Relaxed structures from a DFT study of Nb3I8 (R-3m)

They can include metastable forms and reference structures, such as a clean host or a free molecule. Learned potentials proposed many of the starting structures, and made any amorphous part.

A crystal (Nb3I8), relaxed in rev-vdW-DF2:
{"group": "R-3m", "cell": {"a": 7.629, "c": 42.034}, "sites": [["I", "6c", 0, 0, 0.216], ["I", "6c", 0, 0, 0.3648], ["I", "18h", 0.0002, 0.5001, 0.7942], ["I", "18h", 0.0068, 0.5034, 0.6207], ["Nb", "18h", 0.0723, 0.5361, 0.0825]]}
